Relaxed crystal structures

Mn6N5 (C2/m), relaxed in r2SCAN:
{"group": "C2/m", "cell": {"a": 5.048, "b": 8.916, "c": 5.041, "beta": 108.2}, "sites": [["Mn", "4i", 0.2532, 0, 0.7494], ["Mn", "8j", 0.2487, 0.3328, 0.7461], ["N", "4g", 0, 0.3369, 0], ["N", "2d", 0, 0.5, 0.5], ["N", "4h", 0, 0.1584, 0.5]]}
